Relaxed structures from a DFT study of a Si dangling bond (backed by three N) near the interface of Si3N4 on the polar faces of GaN

They can include metastable forms and reference structures, such as a clean host or a free molecule. Learned potentials proposed many of the starting structures, and made any amorphous part.

A reaction's end (FGa75H22N146Si50), relaxed in HSE06:
294
Lattice="11.4786 0 0 -0.4415 11.4701 0 -0.2932 -0.2245 23.9293" pbc="T T T"
H 7.229 10.284 0.001
N 10.156 1.234 0.428
N 0.03 6.625 0.543
N 9.175 4.411 0.682
N 6.986 1.961 0.82
N 3.83 2.697 0.841
N 0.753 3.561 0.829
N 6.125 4.962 0.779
N 2.16 8.849 0.845
N 10.531 9.628 0.788
N 4.306 11.073 0.772
N 1.681 0.424 0.86
N 3.044 5.761 0.905
N 8.306 7.343 0.947
N 5.242 8.072 0.954
N 7.414 10.387 0.989
Ga 8.735 2.494 1.245
Ga 9.225 10.965 1.305
Ga 6.53 0.257 1.442
Ga 0.397 1.674 1.353
Ga 5.676 3.149 1.435
Ga 10.948 4.872 1.415
Ga 4.738 6.251 1.436
Ga 1.776 7.022 1.377
Ga 10.138 7.835 1.361
Ga 0.83 10.174 1.39
Ga 3.373 0.882 1.456
Ga 2.571 4.067 1.473
Ga 7.839 5.546 1.479
Ga 3.903 9.337 1.514
Ga 6.991 8.606 1.567
N 0.348 1.736 3.333
N 8.793 2.5 3.267
N 10.961 4.827 3.337
N 10.101 7.839 3.32
N 9.212 10.933 3.291
N 6.53 0.186 3.398
N 3.472 0.937 3.407
N 5.646 3.251 3.384
N 2.562 3.988 3.415
N 7.867 5.54 3.392
N 4.81 6.304 3.403
N 1.685 7.084 3.362
N 3.9 9.361 3.43
N 0.807 10.116 3.365
N 7.001 8.605 3.47
Ga 1.675 0.444 3.983
Ga 10.086 1.23 3.988
Ga 7.011 1.985 3.958
Ga 3.891 2.722 4.036
Ga 0.794 3.501 4
Ga 9.208 4.259 3.986
Ga 6.095 5.02 4.035
Ga 3.016 5.796 3.986
Ga -0.058 6.594 4.022
Ga 8.347 7.328 4.024
Ga 2.113 8.857 4.031
Ga 10.523 9.643 3.977
Ga 7.453 10.421 4.008
Ga 5.224 8.076 4.062
Ga 4.342 11.152 4.063
N 7.004 1.98 5.931
N 9.211 4.268 5.936
N 10.522 9.642 5.937
N 1.683 0.451 5.958
N 10.088 1.217 5.953
N 3.897 2.735 5.984
N 0.803 3.504 5.955
N 6.111 5.024 5.972
N 3.016 5.798 5.952
N -0.072 6.576 5.967
N 8.339 7.337 5.963
N 5.223 8.089 5.996
N 2.124 8.869 5.977
N 7.45 10.408 5.96
N 4.34 11.154 6.004
Ga 6.557 0.202 6.601
Ga 3.441 0.957 6.624
Ga 0.375 1.725 6.622
Ga 8.759 2.485 6.586
Ga 5.67 3.234 6.595
Ga 2.571 4.017 6.601
Ga 10.975 4.782 6.594
Ga 7.881 5.546 6.568
Ga 4.778 6.293 6.603
Ga 1.707 7.078 6.597
Ga 10.099 7.872 6.603
Ga 7 8.619 6.58
Ga 3.89 9.365 6.614
Ga 0.803 10.146 6.62
Ga 9.211 10.906 6.611
N 8.756 2.492 8.538
N 5.664 3.231 8.545
N 10.989 4.786 8.544
N 7.878 5.56 8.504
N 4.785 6.283 8.549
N 1.714 7.083 8.537
N 6.994 8.623 8.523
N 6.546 0.19 8.562
N 3.443 0.96 8.578
N 0.385 1.723 8.594
N 2.574 4.014 8.559
N 10.106 7.9 8.552
N 3.89 9.351 8.553
N 0.812 10.143 8.591
N 9.211 10.905 8.571
Ga 9.203 4.295 9.129
Ga -0.057 6.596 9.139
Ga 8.332 7.349 9.122
Ga 5.231 8.077 9.141
Ga 10.084 1.224 9.193
Ga 6.991 1.974 9.188
Ga 3.894 2.745 9.215
Ga 0.831 3.509 9.24
Ga 6.125 5.012 9.158
Ga 3.011 5.795 9.2
Ga 2.13 8.854 9.22
Ga 7.441 10.393 9.19
Ga 4.317 11.136 9.177
Ga 1.703 0.437 9.281
Ga 10.543 9.675 9.284
N 8.343 7.372 11.036
N 10.062 1.24 11.133
N 9.198 4.336 11.052
N 6.141 4.979 11.108
N 3.005 5.799 11.144
N -0.061 6.63 11.058
N 5.245 8.041 11.078
N 4.279 11.086 11.113
N 6.992 1.958 11.155
N 3.895 2.752 11.169
N 0.828 3.525 11.235
N 2.144 8.829 11.177
N 7.428 10.39 11.159
N 1.715 0.423 11.26
N 10.552 9.738 11.316
Ga 6.475 0.154 11.714
Ga 8.773 2.561 11.697
Ga 10.96 4.863 11.652
Ga 7.871 5.618 11.715
Ga 4.797 6.246 11.706
Ga 10.09 7.892 11.73
Ga 6.997 8.582 11.704
Ga 3.93 9.275 11.746
Ga 0.352 1.709 11.844
Ga 5.665 3.212 11.772
Ga 1.674 7.048 11.815
Ga 3.488 0.957 11.859
Ga 2.605 4.049 11.919
Ga 9.127 10.998 11.862
Ga 0.928 10.1 12.004
H 3.74 1.109 13.442
H 0.209 1.52 13.387
N 6.11 0.013 13.549
N 8.947 2.95 13.547
N 10.799 5.194 13.585
N 8.087 5.768 13.63
N 5.018 6.09 13.6
N 9.995 7.81 13.626
N 6.983 8.27 13.593
N 1.399 7.127 13.737
N 4.058 8.67 13.739
N 2.952 4.273 13.795
N 9.029 -0.001 13.935
N 5.578 3.126 13.869
H -0.014 4.532 14.008
N 1.568 9.809 13.954
H 6.548 3.38 14.085
Si 9.158 4.569 14.077
Si 8.401 7.409 14.147
H 4.265 9.603 14.124
Si 5.496 7.598 14.191
Si -0.22 6.832 14.26
Si 4.554 4.639 14.357
H 0.455 2.657 14.461
Si 2.383 8.333 14.478
H 9.325 10.975 14.485
Si 5.613 1.337 14.583
Si 6.963 11.183 14.617
Si 8.845 1.716 14.71
N 0.56 3.397 15.157
Si 0.904 10.597 15.247
N 7.266 1.375 15.283
Si 2.182 3.907 15.267
N 1.533 0.804 15.496
N 9.21 4.324 15.743
N 10.682 10.652 15.669
N 3.375 2.741 15.841
N 4.665 0.468 15.899
N 10.11 1.838 15.901
N 5.696 7.645 15.902
N 8.471 7.853 15.851
N 6.591 10.174 15.918
N -0.387 6.784 16.008
N 4.706 4.83 16.086
Si 10.619 3.461 16.171
N 2.807 8.039 16.166
Si -0.086 0.81 16.27
Si 3.029 1.178 16.271
H 9.048 5.11 16.356
N 1.955 5.252 16.394
Si 7.041 8.588 16.427
Si 9.811 7.585 16.892
Si 4.38 7.927 16.896
N 1.294 10.03 16.887
Si 5.276 10.867 16.91
Si 4.537 3.34 16.978
H 6.42 2.055 17.061
Si 0.501 5.75 17.144
Si 3.447 5.392 17.2
Si -0.357 10.205 17.289
N 4.249 9.578 17.512
N 11.073 4.217 17.611
Si 2.515 9.164 17.59
N 5.694 2.359 17.713
N 2.59 1.355 17.914
H 6.811 6.081 17.893
N 10.309 8.92 17.926
N -0.132 0.324 17.992
N 9.409 6.431 18.083
N 4.065 6.697 18.096
N 7.098 8.777 18.138
N 6.847 0.126 18.16
N 3.5 4 18.197
H 2.044 0.614 18.325
N 0.623 6.745 18.572
H 8.726 2.159 18.703
Si 7.949 6.021 18.827
Si 2.684 2.723 18.93
Si 7.38 10.372 18.854
Si 5.905 1.282 19.144
N 9.654 2.221 19.108
Si 10.068 3.9 19.051
N 2.114 8.846 19.324
Si 10.372 0.697 19.405
N 8.367 4.453 19.369
Si 10.591 6.509 19.355
N 8.989 10.686 19.472
Si 10.122 9.309 19.63
Si 6.518 8.144 19.702
Si 4.287 6.283 19.818
N 4.992 -0.069 19.943
Si 1.614 7.266 19.931
N 1.326 3.032 19.971
N 3.842 2.269 20.092
N 10.949 4.981 20.073
N 5.427 4.889 20.158
N 4.911 7.939 20.236
N 2.574 5.863 20.265
N 7.529 6.907 20.271
N 9.945 7.773 20.289
N 6.658 9.771 20.3
N 6.421 2.483 20.361
Si 7.096 4.07 20.435
N 2.147 0.317 20.497
Si 1.144 4.662 20.61
N -0.014 9.899 20.579
Si 1.732 10.06 20.568
Si 4.907 3.342 20.742
Si 3.782 0.715 20.793
Si 4.81 9.749 20.787
Si 1.139 1.599 21.046
N 10.995 0.953 21.126
H -0.373 10.702 21.106
Si 8.751 7.446 21.456
H 0.167 8.226 21.5
N 0.713 7.367 21.553
N 3.166 9.876 21.652
Si 7.322 10.175 21.87
N 8.362 0.366 22.096
N 7.322 4.357 22.191
N 8.402 8.918 22.233
N 0.781 4.833 22.319
H 7.545 0.921 22.36
N 4.53 3.536 22.409
N 9.545 6.061 22.365
N 5.57 10.184 22.377
N 4.053 0.904 22.474
Si 9.808 1.292 22.485
N 1.666 2.294 22.539
N 10.109 3.062 22.517
H 6.147 7.42 22.542
F 5.066 6.013 22.61
Si -0.157 6.241 22.643
Si 8.955 4.43 22.841
H 6.632 7.932 22.76
Si 4.072 10.809 22.948
Si 0.375 3.359 23.037
Si 5.745 4.606 22.983
Si 3.409 2.36 23.051
H 10.14 9.381 23.698
H 1.929 8.623 23.755
H 7.979 7.194 23.864
H 4.982 7.88 23.868

A reaction's end (FGa75H20N146Si50), relaxed in HSE06:
292
Lattice="11.4786 0 0 -0.4415 11.4701 0 -0.2932 -0.2245 23.9293" pbc="T T T"
H 7.248 10.289 0.022
N 10.161 1.232 0.444
N 0.029 6.63 0.537
N 9.184 4.405 0.683
N 6.994 1.965 0.817
N 3.84 2.714 0.835
N 0.763 3.566 0.832
N 6.136 4.969 0.769
N 2.166 8.858 0.838
N 10.537 9.636 0.79
N 4.304 11.088 0.774
N 1.685 0.432 0.859
N 3.056 5.775 0.889
N 8.303 7.356 0.93
N 5.262 8.082 0.919
N 7.418 10.399 1.009
Ga 8.74 2.498 1.254
Ga 9.23 10.971 1.319
Ga 6.53 0.267 1.447
Ga 0.403 1.681 1.36
Ga 5.688 3.163 1.423
Ga 10.953 4.875 1.413
Ga 4.753 6.264 1.421
Ga 1.781 7.03 1.367
Ga 10.133 7.84 1.35
Ga 0.84 10.182 1.394
Ga 3.376 0.9 1.452
Ga 2.582 4.081 1.468
Ga 7.851 5.561 1.463
Ga 3.916 9.34 1.498
Ga 6.998 8.613 1.568
N 0.354 1.742 3.338
N 8.797 2.505 3.272
N 10.967 4.832 3.336
N 10.105 7.845 3.313
N 9.219 10.938 3.3
N 6.533 0.194 3.402
N 3.476 0.947 3.404
N 5.653 3.259 3.377
N 2.569 3.998 3.41
N 7.875 5.548 3.382
N 4.817 6.313 3.391
N 1.69 7.089 3.354
N 3.908 9.365 3.417
N 0.813 10.122 3.367
N 7.004 8.612 3.471
Ga 1.682 0.451 3.985
Ga 10.091 1.236 3.993
Ga 7.014 1.993 3.96
Ga 3.899 2.732 4.032
Ga 0.801 3.509 3.999
Ga 9.212 4.267 3.983
Ga 6.103 5.028 4.026
Ga 3.023 5.805 3.981
Ga -0.053 6.6 4.017
Ga 8.352 7.334 4.021
Ga 2.121 8.861 4.024
Ga 10.529 9.646 3.978
Ga 7.456 10.427 4.01
Ga 5.228 8.082 4.06
Ga 4.344 11.157 4.058
N 7.007 1.985 5.932
N 9.215 4.273 5.934
N 3.021 5.804 5.947
N 10.527 9.646 5.938
N 1.687 0.456 5.96
N 10.092 1.222 5.957
N 3.901 2.741 5.981
N 0.808 3.51 5.954
N 6.115 5.031 5.965
N -0.067 6.581 5.964
N 8.343 7.342 5.961
N 5.226 8.094 5.994
N 2.129 8.873 5.972
N 7.454 10.413 5.962
N 4.343 11.158 6.001
Ga 6.559 0.207 6.601
Ga 3.445 0.963 6.623
Ga 0.379 1.73 6.622
Ga 8.763 2.491 6.586
Ga 5.673 3.241 6.593
Ga 2.576 4.023 6.6
Ga 10.979 4.787 6.592
Ga 7.884 5.551 6.567
Ga 4.783 6.298 6.6
Ga 1.712 7.083 6.594
Ga 10.103 7.876 6.603
Ga 7.003 8.623 6.579
Ga 3.894 9.369 6.613
Ga 0.808 10.15 6.619
Ga 9.215 10.91 6.612
N 8.758 2.496 8.539
N 5.667 3.235 8.544
N 10.991 4.789 8.544
N 7.88 5.563 8.504
N 4.788 6.287 8.548
N 1.716 7.086 8.536
N 6.996 8.626 8.523
N 6.548 0.193 8.562
N 3.446 0.964 8.578
N 0.388 1.727 8.595
N 2.577 4.018 8.558
N 10.108 7.902 8.552
N 3.892 9.355 8.553
N 0.815 10.146 8.591
N 9.214 10.908 8.572
Ga 9.205 4.299 9.13
Ga -0.054 6.599 9.14
Ga 8.334 7.353 9.122
Ga 5.234 8.08 9.142
Ga 10.086 1.227 9.194
Ga 6.993 1.978 9.189
Ga 3.897 2.749 9.215
Ga 0.833 3.513 9.24
Ga 6.128 5.015 9.158
Ga 3.013 5.799 9.2
Ga 2.133 8.857 9.221
Ga 7.443 10.396 9.19
Ga 4.319 11.139 9.178
Ga 1.706 0.44 9.28
Ga 10.546 9.678 9.284
N 8.344 7.374 11.037
N 10.063 1.242 11.134
N 9.199 4.338 11.054
N 6.142 4.981 11.109
N 3.005 5.801 11.146
N -0.06 6.633 11.059
N 5.246 8.043 11.079
N 4.28 11.088 11.114
N 6.993 1.96 11.156
N 3.896 2.755 11.17
N 0.829 3.527 11.236
N 2.145 8.831 11.178
N 7.429 10.392 11.16
N 1.717 0.424 11.26
N 10.553 9.74 11.318
Ga 6.476 0.156 11.717
Ga 8.774 2.562 11.698
Ga 10.961 4.865 11.653
Ga 7.872 5.62 11.716
Ga 4.798 6.247 11.708
Ga 10.09 7.894 11.733
Ga 6.998 8.583 11.705
Ga 3.931 9.277 11.748
Ga 0.353 1.711 11.845
Ga 5.666 3.214 11.774
Ga 1.674 7.05 11.817
Ga 3.49 0.96 11.86
Ga 2.605 4.051 11.922
Ga 9.128 10.999 11.863
Ga 0.928 10.103 12.006
H 3.741 1.111 13.443
H 0.213 1.518 13.388
N 8.948 2.948 13.55
N 6.109 0.011 13.551
N 10.798 5.194 13.587
N 8.086 5.768 13.631
N 5.016 6.089 13.604
N 9.993 7.81 13.629
N 6.981 8.269 13.594
N 1.396 7.129 13.739
N 4.056 8.67 13.741
N 2.949 4.273 13.8
N 9.027 -0.002 13.939
N 5.576 3.125 13.872
H -0.015 4.532 14.009
N 1.565 9.811 13.959
H 6.545 3.378 14.091
Si 9.157 4.568 14.078
Si 8.399 7.408 14.15
H 4.264 9.603 14.126
Si 5.494 7.598 14.194
Si -0.221 6.832 14.263
Si 4.551 4.638 14.361
H 0.456 2.652 14.464
Si 2.381 8.334 14.48
H 9.323 10.973 14.488
Si 5.609 1.335 14.585
Si 6.961 11.18 14.622
Si 8.842 1.715 14.714
N 0.557 3.395 15.157
N 7.263 1.373 15.287
Si 2.178 3.907 15.271
Si 0.899 10.594 15.255
N 1.526 0.801 15.51
N 9.209 4.321 15.744
N 10.677 10.646 15.678
N 3.368 2.738 15.846
N 4.662 0.465 15.903
N 10.107 1.834 15.908
N 5.693 7.644 15.904
N 8.467 7.852 15.855
N 6.589 10.171 15.923
N -0.391 6.782 16.012
N 4.7 4.826 16.091
Si 10.618 3.458 16.172
N 2.804 8.039 16.169
Si -0.094 0.802 16.282
Si 3.025 1.176 16.28
H 9.048 5.107 16.357
N 1.948 5.251 16.402
Si 7.037 8.585 16.434
Si 9.806 7.58 16.896
Si 4.376 7.925 16.898
N 1.29 10.024 16.893
Si 5.274 10.863 16.915
Si 4.531 3.336 16.984
H 6.41 2.047 17.063
Si 3.442 5.39 17.204
Si 0.492 5.748 17.153
Si -0.361 10.196 17.298
N 4.246 9.575 17.518
N 11.069 4.212 17.613
Si 2.513 9.16 17.595
N 5.685 2.349 17.718
H 6.815 6.05 17.839
N 2.594 1.353 17.926
N 10.304 8.911 17.935
N -0.14 0.312 18.002
N 9.403 6.429 18.088
N 4.06 6.696 18.098
N 7.089 8.769 18.147
N 6.849 0.117 18.169
N 3.495 3.998 18.202
H 2.051 0.611 18.337
N 0.605 6.745 18.585
H 8.743 2.142 18.68
Si 7.933 5.993 18.795
Si 2.673 2.726 18.939
Si 7.373 10.36 18.873
Si 5.908 1.272 19.147
N 9.655 2.208 19.12
Si 10.066 3.889 19.05
N 8.359 4.428 19.341
N 2.11 8.844 19.329
Si 10.37 0.684 19.419
Si 10.57 6.513 19.373
N 8.982 10.673 19.494
Si 10.11 9.296 19.635
Si 6.504 8.127 19.71
Si 4.28 6.281 19.82
N 4.982 -0.066 19.948
Si 1.605 7.263 19.933
N 1.299 3.029 19.965
N 3.809 2.293 20.129
N 10.934 4.978 20.075
N 5.429 4.895 20.155
N 7.499 6.861 20.242
N 4.894 7.935 20.245
N 2.567 5.86 20.267
N 9.897 7.773 20.315
N 6.645 9.754 20.311
N 6.4 2.478 20.359
Si 7.105 4.049 20.427
N 2.142 0.318 20.502
Si 1.128 4.658 20.609
N -0.023 9.888 20.583
Si 1.722 10.061 20.57
Si 4.899 3.362 20.746
Si 3.776 0.727 20.799
Si 4.787 9.737 20.793
N 10.995 0.934 21.138
Si 1.135 1.6 21.051
H -0.381 10.7 21.1
N 0.696 7.36 21.545
Si 8.691 7.374 21.465
H 0.151 8.219 21.495
N 3.145 9.888 21.661
Si 7.266 10.091 21.91
N 8.373 0.279 22.149
N 7.36 4.299 22.176
N 0.774 4.828 22.319
N 8.208 8.746 22.317
N 4.53 3.627 22.412
N 9.543 6.023 22.358
N 5.535 10.148 22.393
H 7.57 0.821 22.481
N 4.078 0.934 22.474
Si 9.81 1.255 22.503
N 1.68 2.303 22.535
N 10.122 3.031 22.524
Si -0.168 6.232 22.639
F 5.479 6.186 22.607
Si 8.973 4.395 22.838
Si 3.429 2.399 23.043
Si 0.382 3.351 23.04
Si 5.809 4.656 22.966
Si 4.058 10.823 22.951
H 1.93 8.635 23.748
H 10.173 9.395 23.701
H 5.013 7.884 23.831
H 7.954 7.286 23.85
